Relaxed structures from a DFT study of interstitial H in amorphous In-Ga-Zn oxide (In:Ga:Zn = 1:1:2)

They can include metastable forms and reference structures, such as a clean host or a free molecule. Learned potentials proposed many of the starting structures, and made any amorphous part.

A periodic cell (Ga18HIn18O90Zn36, charge -1), relaxed in r2SCAN:
163
Lattice="12.9094 0 0 0 12.9094 0 0 0 12.9094" pbc="T T T"
Ga 9.524 0.281 0.026
O 6.099 6.055 0.056
Ga 7.606 2.771 0.166
O 7.468 8.786 0.234
O 4.353 3.583 0.31
O 2.785 10.406 0.335
O 6.5 1.347 0.379
O 2.681 7.201 0.53
Ga 9.149 8.155 0.454
Zn 3.917 11.906 0.491
O 0.385 4.81 0.558
Ga 3.612 8.81 0.643
In 11.153 5.548 0.691
O 0.817 0.147 0.796
O 5.833 11.677 0.808
Ga 12.06 8.917 0.889
O 3.612 0.798 1.238
Zn 7.508 5.809 1.24
Zn 12.299 11.852 1.189
O 9.29 6.546 1.335
O 10.291 9.247 1.366
Zn 6.361 9.892 1.376
In 0.96 6.715 1.577
O 9.107 12.317 1.56
O 10.982 3.702 1.731
O 7.648 3.839 1.717
Ga 1.934 0.845 2.039
Zn 5.297 1.472 1.97
In 3.252 4.057 2.02
O 4.808 8.879 2.016
O 0.518 8.725 2.074
Zn 7.245 12.379 2.054
O 1.664 2.652 2.248
In 0.031 3.93 2.545
O 12.04 6.209 2.588
Zn 9.4 3.927 2.699
O 1.79 5.307 2.944
O 7.439 10.514 2.913
In 9.554 10.549 2.916
O 11.848 11.048 2.939
O 4.503 5.506 3.007
O 4.627 2.877 3.146
Zn 6.152 4.422 3.083
O 7.033 6.343 3.092
O 6.588 0.807 3.253
In 5.2 7.414 3.417
Zn 8.764 7.073 3.512
O 2.056 12.862 3.62
O 12.102 1.185 3.807
Zn 0.092 9.476 3.768
O 9.137 2.641 4.237
O 9.562 5.406 4.178
O 9.473 8.697 4.227
Ga 11.566 12.367 4.239
Zn 2.998 5.602 4.449
O 9.797 12.012 4.436
Ga 7.537 1.752 4.457
O 12.384 4.195 4.59
In 11.64 6.209 4.633
Zn 6.484 10.271 4.571
Zn 2.988 11.502 4.635
Zn 0.958 0.926 4.786
O 6.605 3.437 4.824
O 1.584 10.138 4.789
O 4.929 11.461 4.838
In 11.147 2.629 4.944
Ga 4.68 2.939 5.014
O 3.476 7.335 5.042
O 6.024 8.459 4.983
Zn 8.319 4.346 5.246
O 12.827 7.976 5.198
O 3.364 4.085 5.508
Zn 1.874 8.318 5.586
O 12.5 12.284 5.833
Ga 5.563 12.901 5.77
O 7.346 0.584 5.869
Ga 9.012 8.954 6.01
Zn 8.817 12.213 6.046
O 4.601 1.499 6.077
O 7.855 10.444 6.095
O 1.188 1.96 6.27
Zn 0.861 10.926 6.449
In 4.834 8.042 6.611
O 11.087 6.348 6.672
O 2.585 11.959 6.708
O 10.742 2.071 6.831
Zn 2.045 3.565 6.753
O 8.31 7.463 6.866
O 8.913 4.324 7.049
O 3.062 9.238 7.018
O 10.492 9.363 7.07
Zn 11.568 0.355 7.293
Ga 9.441 6.075 7.373
Zn 1.848 0.689 7.534
In 12.082 8.048 7.481
O 5.394 12.196 7.53
Ga 3.914 10.928 7.558
O 9.776 12.582 7.682
O 5.768 6.582 7.821
Zn 6.892 10.809 7.8
O 1.057 7.229 7.862
O 5.407 9.622 7.956
Ga 9.854 3.095 8.057
O 0.347 10.074 8.13
O 3.191 5.004 8.268
Zn 5.111 1.054 8.439
Zn 10.167 10.682 8.374
O 0.098 0.563 8.571
O 1.231 3.559 8.558
Zn 7.38 7.349 8.669
Zn 1.305 5.55 8.779
In 1.973 8.886 8.838
O 3.138 0.95 9.005
O 5.205 2.937 9.003
Ga 4.487 6.026 8.957
O 8.29 10.894 9.065
Zn 12.751 2.42 9.208
O 11.17 3.665 9.19
O 8.929 6.121 9.155
In 8.619 0.1 9.433
O 3.699 7.704 9.447
O 3.363 10.825 9.419
Zn 0.004 11.662 9.382
O 8.888 2.28 9.474
In 3.207 3.222 9.506
O 11.601 7.303 9.594
O 6.606 0.709 9.8
Zn 6.885 2.686 9.915
O 11.102 11.404 9.853
In 5.014 9.414 10.078
O 6.895 8.293 10.246
Ga 2.94 12.493 10.254
Ga 10.254 6.331 10.368
O 4.394 5.386 10.743
O 1.256 5.758 10.776
O 1.47 8.679 10.9
O 1.233 12.11 10.908
Zn 12.902 7.348 11.013
O 6.178 10.822 11.016
In 10.449 3.034 11.089
In 8.156 10.137 11.089
H 9.979 8.543 11.211
O 12.473 2.405 11.259
O 2.354 2.792 11.329
In 2.928 6.963 11.355
O 8.467 12.549 11.529
O 4.078 0.099 11.613
O 6.905 3.668 11.603
O 9.687 7.696 11.607
Zn 10.778 10.897 11.644
O 10.437 5.036 11.67
Zn 0.897 3.981 11.804
In 6.258 12.743 11.768
O 4.499 8.429 11.936
Zn 0.098 0.687 11.979
Zn 6.338 7.638 11.984
Zn 1.333 10.372 11.963
Ga 5.387 4.624 12.101
Zn 3.56 1.874 12.467
O 9.297 2.139 12.624
O 11.247 12.701 12.565
O 12.422 10.333 12.704
O 12.236 7.321 12.87

A periodic cell (Ga18HIn18O90Zn36, charge -1), relaxed in HSE06:
163
Lattice="12.9094 0 0 0 12.9094 0 0 0 12.9094" pbc="T T T"
Ga 9.52 0.283 0.013
O 6.127 6.056 0.047
Ga 7.606 2.775 0.153
O 4.343 3.609 0.315
O 7.46 8.76 0.275
O 2.788 10.413 0.346
O 6.492 1.359 0.353
O 2.663 7.224 0.519
Ga 9.149 8.162 0.452
Zn 3.923 11.918 0.49
O 0.386 4.82 0.558
Ga 3.609 8.817 0.648
In 11.16 5.551 0.695
O 0.795 0.17 0.816
O 5.838 11.684 0.805
Ga 12.053 8.911 0.895
O 3.603 0.813 1.233
Zn 7.523 5.817 1.243
Zn 12.291 11.852 1.19
O 9.308 6.553 1.331
O 10.288 9.246 1.373
Zn 6.357 9.896 1.386
O 9.113 12.318 1.547
In 0.962 6.711 1.572
O 10.995 3.716 1.734
O 7.656 3.843 1.702
Ga 1.932 0.86 2.039
Zn 5.297 1.482 1.959
In 3.259 4.056 2.03
O 4.804 8.866 2.019
O 0.505 8.704 2.077
Zn 7.253 12.38 2.052
O 1.662 2.667 2.251
In 0.039 3.95 2.541
O 12.058 6.191 2.599
Zn 9.405 3.926 2.695
O 1.805 5.312 2.931
O 7.443 10.524 2.916
In 9.547 10.544 2.914
O 11.841 11.04 2.943
O 4.509 5.514 3.009
O 4.631 2.889 3.149
Zn 6.159 4.429 3.083
O 7.034 6.346 3.093
O 6.614 0.84 3.218
In 5.206 7.413 3.417
Zn 8.776 7.065 3.509
O 2.064 12.873 3.613
O 12.077 1.166 3.819
Zn 0.097 9.463 3.769
O 9.137 2.647 4.24
O 9.573 5.406 4.183
O 9.456 8.703 4.23
Ga 11.553 12.348 4.242
Ga 7.533 1.762 4.449
Zn 3.013 5.603 4.445
O 9.792 11.99 4.436
O 12.376 4.179 4.581
In 11.654 6.193 4.639
Zn 6.487 10.269 4.575
Zn 2.991 11.505 4.626
Zn 0.932 0.9 4.78
O 6.609 3.443 4.823
O 1.589 10.13 4.785
O 4.939 11.479 4.82
In 11.141 2.621 4.933
Ga 4.687 2.948 5.014
O 6.001 8.462 4.982
O 3.48 7.331 5.052
O 12.829 7.957 5.199
Zn 8.33 4.345 5.256
O 3.368 4.086 5.512
Zn 1.88 8.317 5.585
O 7.343 0.577 5.842
O 12.491 12.27 5.829
Ga 5.561 12.9 5.774
Ga 9.021 8.947 6.016
Zn 8.813 12.208 6.047
O 4.623 1.508 6.071
O 7.86 10.433 6.103
O 1.205 1.93 6.259
Zn 0.869 10.921 6.443
In 4.829 8.046 6.611
Zn 2.026 3.548 6.723
O 11.088 6.35 6.668
O 2.593 11.948 6.706
O 10.742 2.074 6.816
O 8.32 7.456 6.871
O 3.064 9.231 7.027
O 8.927 4.326 7.056
O 10.492 9.346 7.086
Zn 11.563 0.354 7.289
Ga 9.449 6.076 7.38
Zn 1.844 0.672 7.54
In 12.08 8.038 7.486
O 5.388 12.191 7.522
Ga 3.91 10.923 7.571
O 9.766 12.587 7.692
O 5.747 6.596 7.826
Zn 6.883 10.797 7.795
O 1.044 7.229 7.874
O 5.395 9.62 7.961
Ga 9.85 3.078 8.054
O 0.366 10.062 8.12
O 3.195 5.008 8.298
Zn 5.103 1.052 8.442
Zn 10.148 10.68 8.384
O 1.24 3.553 8.538
O 0.091 0.551 8.569
Zn 7.374 7.329 8.676
Zn 1.316 5.549 8.79
In 1.97 8.875 8.835
O 3.133 0.942 9.009
O 5.191 2.936 9.001
Ga 4.48 6.043 8.976
O 8.274 10.915 9.065
Zn 12.764 2.414 9.212
O 11.161 3.626 9.195
O 8.936 6.12 9.157
In 8.588 0.109 9.425
O 3.375 10.83 9.426
Zn 0.019 11.647 9.38
O 8.875 2.271 9.455
In 3.203 3.216 9.487
O 3.692 7.719 9.458
O 11.6 7.283 9.598
O 6.593 0.713 9.804
O 11.133 11.345 9.85
Zn 6.875 2.693 9.909
In 5.018 9.418 10.082
O 6.883 8.297 10.242
Ga 2.946 12.49 10.261
Ga 10.25 6.332 10.379
O 4.412 5.434 10.763
O 1.27 5.77 10.783
O 1.467 8.685 10.891
O 1.243 12.107 10.911
Zn 12.905 7.349 11.015
O 6.18 10.823 11.021
In 10.463 3.037 11.095
In 8.153 10.153 11.081
H 9.914 8.538 11.2
O 12.477 2.406 11.261
O 2.378 2.816 11.315
In 2.93 6.982 11.358
O 8.462 12.574 11.514
O 4.084 0.104 11.612
O 6.891 3.668 11.601
O 9.676 7.687 11.611
Zn 10.778 10.886 11.642
O 10.453 5.032 11.671
Zn 0.913 3.992 11.806
In 6.259 12.742 11.766
O 4.493 8.445 11.939
Zn 0.083 0.682 11.989
Zn 6.332 7.656 11.992
Zn 1.334 10.369 11.971
Ga 5.388 4.64 12.108
Zn 3.575 1.89 12.459
O 9.299 2.144 12.608
O 11.237 12.695 12.557
O 12.421 10.327 12.721
O 12.226 7.32 12.876

A periodic cell (Ga18HIn18O90Zn36, charge -1), relaxed in r2SCAN:
163
Lattice="12.9094 0 0 0 12.9094 0 0 0 12.9094" pbc="T T T"
Ga 9.55 0.275 0.072
O 7.491 8.934 0.122
Ga 7.653 2.787 0.17
O 6.082 6.054 0.237
O 4.375 3.59 0.3
Ga 9.19 8.203 0.284
O 6.579 1.333 0.377
O 2.765 10.448 0.436
O 0.378 4.87 0.505
Zn 3.916 11.939 0.515
In 11.14 5.568 0.585
O 2.638 7.229 0.571
Ga 3.563 8.836 0.72
O 0.911 0.201 0.817
O 5.833 11.678 0.836
Ga 12.015 8.956 0.895
O 9.316 6.571 1.039
O 3.667 0.837 1.242
O 10.243 9.393 1.206
Zn 7.602 5.847 1.329
Zn 12.43 11.927 1.331
Zn 6.37 9.893 1.4
O 10.972 3.694 1.588
In 0.916 6.734 1.596
O 9.122 12.37 1.63
O 7.679 3.844 1.719
Zn 5.349 1.523 1.952
In 3.263 4.112 1.995
O 4.831 8.865 2.027
Ga 2.014 0.906 2.076
O 0.443 8.718 2.101
Zn 7.255 12.387 2.101
O 1.677 2.703 2.201
In 0.005 3.943 2.473
O 12.008 6.161 2.549
Zn 9.451 3.898 2.672
O 1.777 5.326 2.932
O 7.413 10.523 2.932
In 9.538 10.539 2.91
O 4.496 5.528 3.037
O 11.845 11.042 2.97
O 4.64 2.925 3.106
Zn 6.164 4.441 3.091
O 7.04 6.348 3.149
O 6.579 0.82 3.257
In 5.197 7.42 3.459
O 2.093 12.874 3.628
O 12.092 1.136 3.784
Zn 0.054 9.469 3.807
Zn 8.585 7.035 4.04
O 9.596 5.313 4.116
O 9.143 2.6 4.21
O 9.542 8.755 4.152
Ga 11.512 12.349 4.27
Ga 7.529 1.74 4.472
O 12.382 4.144 4.524
Zn 2.971 5.61 4.452
O 9.753 12.008 4.463
In 11.622 6.165 4.6
Zn 6.474 10.304 4.608
Zn 3 11.514 4.677
Zn 0.926 0.85 4.793
O 6.605 3.432 4.825
O 1.579 10.139 4.785
In 11.154 2.588 4.929
Ga 4.666 2.945 4.973
O 6.008 8.481 5.02
O 4.926 11.449 4.981
O 3.46 7.338 5.059
Zn 8.355 4.294 5.25
O 12.815 7.948 5.193
O 3.332 4.08 5.5
Zn 1.86 8.321 5.602
O 12.477 12.252 5.844
Ga 5.538 0.019 5.904
O 7.327 0.602 5.907
O 4.49 1.488 5.969
Ga 9.073 8.929 5.956
O 8.529 7.129 6.104
O 7.91 10.424 6.06
Zn 8.785 12.227 6.095
O 1.075 1.912 6.275
Zn 0.862 10.908 6.454
In 4.785 8.071 6.635
Zn 1.999 3.492 6.676
O 11.199 6.191 6.683
O 2.557 11.965 6.726
O 10.64 1.955 6.768
O 3.032 9.272 7.031
O 8.904 4.275 7.075
O 10.502 9.259 7.087
Zn 11.543 0.311 7.303
Ga 9.475 6.039 7.267
Zn 1.84 0.69 7.543
In 12.101 7.949 7.457
Ga 3.931 10.981 7.584
O 5.345 12.266 7.643
O 9.778 12.463 7.745
O 5.768 6.623 7.828
O 1.111 7.224 7.837
H 7.987 8.696 7.922
Zn 7.143 10.227 7.853
Ga 9.844 3.011 8.029
O 5.344 9.665 7.992
O 0.319 10.098 8.144
O 3.29 4.985 8.36
Zn 10.211 10.559 8.406
O 1.274 3.553 8.51
O 0.067 0.56 8.584
Zn 5.175 0.94 8.694
Zn 1.394 5.545 8.748
Zn 7.337 7.424 8.669
In 1.939 8.911 8.842
O 3.098 0.949 9.04
Ga 4.537 6.076 9.034
O 8.949 6.344 9.013
O 11.193 3.598 9.106
Zn 12.776 2.428 9.197
O 5.253 2.808 9.163
O 8.387 10.777 9.222
O 3.297 10.839 9.441
Zn 0.027 11.67 9.363
O 8.933 2.214 9.49
In 3.229 3.174 9.485
O 3.652 7.717 9.468
O 11.628 7.422 9.554
In 8.723 12.877 9.569
O 11.088 11.388 9.883
O 6.758 0.654 9.993
Zn 6.983 2.641 10
In 4.888 9.42 10.111
O 6.669 8.152 10.349
Ga 2.905 12.504 10.296
Ga 10.118 6.774 10.367
O 1.263 5.791 10.748
O 4.481 5.512 10.833
O 1.462 8.715 10.92
O 1.196 12.13 10.944
In 10.442 3.2 11.035
Zn 12.889 7.368 10.989
In 7.953 9.804 11.006
O 6.121 10.789 11
O 12.469 2.51 11.264
O 2.362 2.801 11.327
In 2.902 6.987 11.393
O 9.521 8.294 11.362
O 10.392 5.27 11.501
O 4.101 0.091 11.619
O 6.964 3.728 11.631
O 8.651 12.19 11.643
Zn 11.219 11.191 11.679
Zn 0.924 4.032 11.767
In 6.326 12.649 11.855
O 4.414 8.48 11.999
Zn 1.397 10.394 11.982
Zn 0.147 0.875 12.092
Zn 6.191 7.617 12.141
Ga 5.442 4.662 12.155
Zn 3.598 1.888 12.448
O 9.289 2.1 12.497
O 11.338 12.842 12.719
O 12.155 7.396 12.819
O 12.528 10.414 12.823

A periodic cell (Ga18HIn18O90Zn36, charge -1), relaxed in HSE06:
163
Lattice="12.9094 0 0 0 12.9094 0 0 0 12.9094" pbc="T T T"
Ga 9.544 0.299 0.062
O 7.495 8.931 0.109
Ga 7.646 2.796 0.16
O 6.102 6.055 0.235
O 4.361 3.615 0.308
Ga 9.192 8.202 0.273
O 6.578 1.341 0.357
O 2.771 10.457 0.446
O 0.38 4.883 0.508
Zn 3.925 11.951 0.514
In 11.149 5.574 0.588
O 2.62 7.255 0.561
Ga 3.561 8.845 0.723
O 0.889 0.23 0.841
O 5.843 11.685 0.827
Ga 12.011 8.955 0.896
O 9.328 6.573 1.021
O 3.658 0.85 1.241
O 10.238 9.387 1.204
Zn 7.616 5.852 1.333
Zn 12.421 11.931 1.333
Zn 6.375 9.897 1.392
O 10.987 3.713 1.597
In 0.92 6.732 1.595
O 9.13 12.368 1.609
O 7.685 3.849 1.71
Zn 5.35 1.528 1.947
In 3.269 4.108 2.012
O 4.842 8.847 2.015
Ga 2.013 0.922 2.082
O 0.431 8.7 2.101
Zn 7.268 12.388 2.096
O 1.675 2.717 2.214
In 0.012 3.963 2.473
O 12.026 6.152 2.559
Zn 9.456 3.9 2.673
O 1.791 5.333 2.923
O 7.421 10.525 2.923
In 9.535 10.534 2.904
O 4.502 5.535 3.039
O 11.837 11.036 2.975
O 4.647 2.934 3.112
Zn 6.17 4.448 3.093
O 7.041 6.356 3.149
O 6.605 0.844 3.23
In 5.201 7.42 3.455
O 2.098 12.885 3.626
O 12.068 1.117 3.801
Zn 0.059 9.454 3.806
O 9.603 5.32 4.122
Zn 8.586 7.033 4.054
O 9.538 8.761 4.149
O 9.146 2.605 4.215
Ga 11.499 12.329 4.277
Ga 7.528 1.746 4.468
O 12.367 4.129 4.516
Zn 2.987 5.612 4.451
O 9.746 11.986 4.463
In 11.633 6.149 4.604
Zn 6.483 10.299 4.606
Zn 3.005 11.515 4.668
Zn 0.901 0.828 4.791
O 6.611 3.436 4.823
O 1.583 10.131 4.78
In 11.149 2.576 4.928
O 4.939 11.464 4.946
Ga 4.675 2.955 4.977
O 5.988 8.482 5.013
O 3.466 7.338 5.064
O 12.819 7.929 5.194
Zn 8.365 4.29 5.257
O 3.337 4.083 5.506
Zn 1.867 8.321 5.6
O 12.464 12.238 5.846
Ga 5.538 0.015 5.893
O 7.327 0.593 5.884
O 4.518 1.497 5.962
Ga 9.097 8.93 5.953
O 8.54 7.137 6.115
O 7.919 10.408 6.069
Zn 8.782 12.217 6.099
O 1.089 1.888 6.27
Zn 0.871 10.906 6.447
In 4.785 8.077 6.632
Zn 1.984 3.476 6.654
O 11.199 6.196 6.677
O 2.565 11.956 6.722
O 10.641 1.955 6.764
O 3.042 9.267 7.039
O 8.918 4.276 7.078
O 10.513 9.251 7.096
Zn 11.533 0.305 7.309
Ga 9.482 6.038 7.268
In 12.101 7.939 7.461
Zn 1.83 0.67 7.551
Ga 3.931 10.979 7.594
O 5.332 12.266 7.624
O 5.74 6.631 7.828
O 1.1 7.224 7.849
O 9.761 12.463 7.769
Zn 7.154 10.19 7.854
Ga 9.83 2.994 8.03
H 8.018 8.679 7.953
O 5.344 9.664 7.996
O 0.347 10.088 8.133
O 3.288 4.99 8.396
Zn 10.195 10.55 8.423
O 1.28 3.549 8.498
O 0.059 0.547 8.589
Zn 5.159 0.942 8.678
Zn 7.325 7.392 8.674
Zn 1.399 5.545 8.764
In 1.939 8.902 8.836
O 3.092 0.944 9.046
O 8.951 6.331 9.012
O 5.235 2.815 9.142
O 11.176 3.559 9.115
Ga 4.525 6.093 9.051
Zn 12.784 2.423 9.198
O 8.376 10.779 9.24
O 3.313 10.845 9.446
Zn 0.047 11.65 9.369
O 8.905 2.204 9.473
In 3.223 3.167 9.471
O 3.644 7.734 9.477
O 11.622 7.404 9.553
In 8.671 12.885 9.555
O 11.139 11.294 9.89
O 6.725 0.654 9.989
Zn 6.959 2.649 9.988
In 4.886 9.427 10.111
O 6.645 8.139 10.344
Ga 2.914 12.503 10.304
Ga 10.116 6.76 10.366
O 1.271 5.807 10.757
O 4.494 5.563 10.856
O 1.459 8.724 10.91
O 1.213 12.127 10.949
In 10.452 3.203 11.041
Zn 12.887 7.379 10.988
In 7.932 9.759 10.981
O 6.131 10.779 11.007
O 12.472 2.522 11.269
O 2.383 2.824 11.317
In 2.896 7.01 11.395
O 9.502 8.279 11.351
O 10.402 5.263 11.504
O 4.108 0.094 11.621
O 6.937 3.725 11.629
O 8.649 12.25 11.622
Zn 11.209 11.202 11.691
Zn 0.937 4.045 11.768
In 6.333 12.644 11.85
O 4.402 8.5 11.999
Zn 1.395 10.395 11.995
Zn 0.132 0.885 12.109
Zn 6.166 7.624 12.148
Ga 5.434 4.677 12.165
Zn 3.609 1.901 12.444
O 9.294 2.129 12.497
O 11.327 12.851 12.713
O 12.14 7.401 12.818
O 12.525 10.418 12.839

A periodic cell (Ga18HIn18O90Zn36, charge -1), relaxed in r2SCAN:
163
Lattice="12.9094 0 0 0 12.9094 0 0 0 12.9094" pbc="T T T"
O 6.074 6.057 0.065
Ga 7.605 2.784 0.154
O 4.343 3.58 0.318
O 7.45 8.819 0.256
O 6.54 1.335 0.42
Ga 9.162 8.168 0.398
O 2.78 10.407 0.353
O 2.681 7.207 0.533
Zn 3.913 11.905 0.518
O 0.393 4.837 0.56
In 11.154 5.572 0.664
Ga 3.618 8.812 0.654
O 0.789 0.202 0.799
O 5.83 11.703 0.841
Ga 12.043 8.92 0.903
Zn 7.511 5.832 1.225
Zn 12.301 11.875 1.163
O 3.611 0.8 1.261
O 9.295 6.572 1.331
O 10.277 9.277 1.361
Zn 6.369 9.923 1.405
O 9.164 12.405 1.542
In 0.967 6.725 1.586
O 10.985 3.727 1.707
O 7.647 3.86 1.7
Ga 1.926 0.869 2.046
Zn 5.309 1.457 1.998
In 3.26 4.062 2.037
O 4.813 8.889 2.027
Zn 7.293 12.44 2.036
O 0.514 8.73 2.074
O 1.663 2.673 2.26
In 0.029 3.952 2.54
O 12.043 6.22 2.584
Zn 9.401 3.956 2.673
O 7.466 10.579 2.916
In 9.572 10.581 2.915
O 11.855 11.08 2.928
O 1.797 5.322 2.958
O 4.518 5.501 3.027
Zn 6.168 4.42 3.078
O 7.05 6.347 3.09
O 4.638 2.873 3.157
O 6.592 0.797 3.31
Zn 8.803 7.09 3.448
In 5.223 7.415 3.417
O 2.061 12.902 3.637
O 12.121 1.214 3.811
Zn 0.104 9.509 3.755
O 9.134 2.676 4.205
O 9.582 5.429 4.16
O 9.477 8.717 4.2
Ga 11.581 12.398 4.228
Ga 7.561 1.766 4.484
Zn 3.013 5.588 4.468
O 9.818 12.038 4.466
O 12.388 4.202 4.593
In 11.652 6.221 4.626
Zn 6.519 10.292 4.569
Zn 3.03 11.542 4.615
O 1.635 10.158 4.734
Zn 0.968 0.962 4.808
O 6.615 3.449 4.839
O 4.961 11.476 4.84
In 11.126 2.653 4.924
Ga 4.699 2.937 5.025
O 3.509 7.324 5.035
O 6.047 8.482 4.977
Zn 8.318 4.402 5.228
O 12.862 8.001 5.19
O 3.335 4.039 5.501
Zn 1.923 8.346 5.525
O 12.518 12.286 5.822
Ga 5.625 12.902 5.772
O 7.409 0.598 5.914
Ga 9.018 8.946 5.981
O 4.652 1.496 6.097
O 7.891 10.466 6.116
Zn 8.886 12.229 6.11
O 1.129 1.936 6.348
Zn 0.903 10.931 6.389
In 4.863 8.04 6.604
O 11.12 6.356 6.669
O 2.607 11.97 6.702
O 10.603 1.974 6.75
Zn 2.047 3.538 6.785
O 8.324 7.46 6.848
O 8.936 4.354 7.028
O 3.083 9.233 6.995
O 10.514 9.373 7.012
Zn 11.59 0.371 7.253
Ga 9.479 6.093 7.39
In 12.118 8.071 7.426
Ga 3.932 10.926 7.55
O 5.419 12.186 7.529
Zn 1.823 0.652 7.576
O 5.763 6.556 7.811
Zn 6.906 10.782 7.812
O 9.856 12.518 7.833
O 1.049 7.195 7.881
Ga 9.794 3.045 8.008
O 5.414 9.613 7.961
O 0.412 10.056 8.055
O 3.171 4.985 8.257
Zn 5.072 1.065 8.401
Zn 10.079 10.617 8.358
O 0.028 0.464 8.638
O 1.226 3.521 8.599
Zn 7.374 7.317 8.66
Zn 1.295 5.52 8.784
In 1.999 8.846 8.813
Ga 4.474 6.004 8.946
O 3.115 0.936 9.023
O 5.171 2.95 8.97
O 11.156 3.544 9.113
O 8.293 10.858 9.118
Zn 12.751 2.37 9.244
O 8.973 6.196 9.159
In 8.493 0.123 9.434
O 8.785 2.298 9.409
O 3.707 7.686 9.445
O 3.371 10.823 9.41
Zn 0.09 11.554 9.356
In 3.196 3.219 9.542
O 11.575 7.593 9.613
O 6.513 0.708 9.823
Zn 6.834 2.701 9.897
H 11.565 9.561 9.905
O 11.363 10.527 9.909
In 5.006 9.419 10.087
O 6.853 8.264 10.236
Ga 2.952 12.476 10.275
Ga 10.159 6.698 10.455
O 4.36 5.359 10.737
O 1.237 5.766 10.775
O 1.476 8.69 10.884
O 1.227 12.091 10.907
Zn 12.899 7.348 11.004
O 6.204 10.788 11.04
In 10.433 3.188 11.051
In 8.16 9.957 11.103
O 12.449 2.461 11.274
O 2.332 2.768 11.355
In 2.922 6.965 11.357
O 9.485 8.013 11.53
O 8.471 12.618 11.512
O 4.075 0.084 11.639
O 6.87 3.662 11.598
O 10.484 5.212 11.59
Zn 0.887 3.99 11.812
Zn 10.685 10.857 11.789
In 6.268 12.709 11.798
O 4.485 8.428 11.938
Zn 0.102 0.737 11.968
Zn 6.329 7.649 12.012
Zn 1.33 10.356 11.98
Ga 5.366 4.628 12.108
O 11.245 12.705 12.435
Zn 3.559 1.867 12.487
O 9.316 2.221 12.577
O 12.421 10.35 12.739
Ga 9.547 0.355 12.889
O 12.214 7.347 12.856
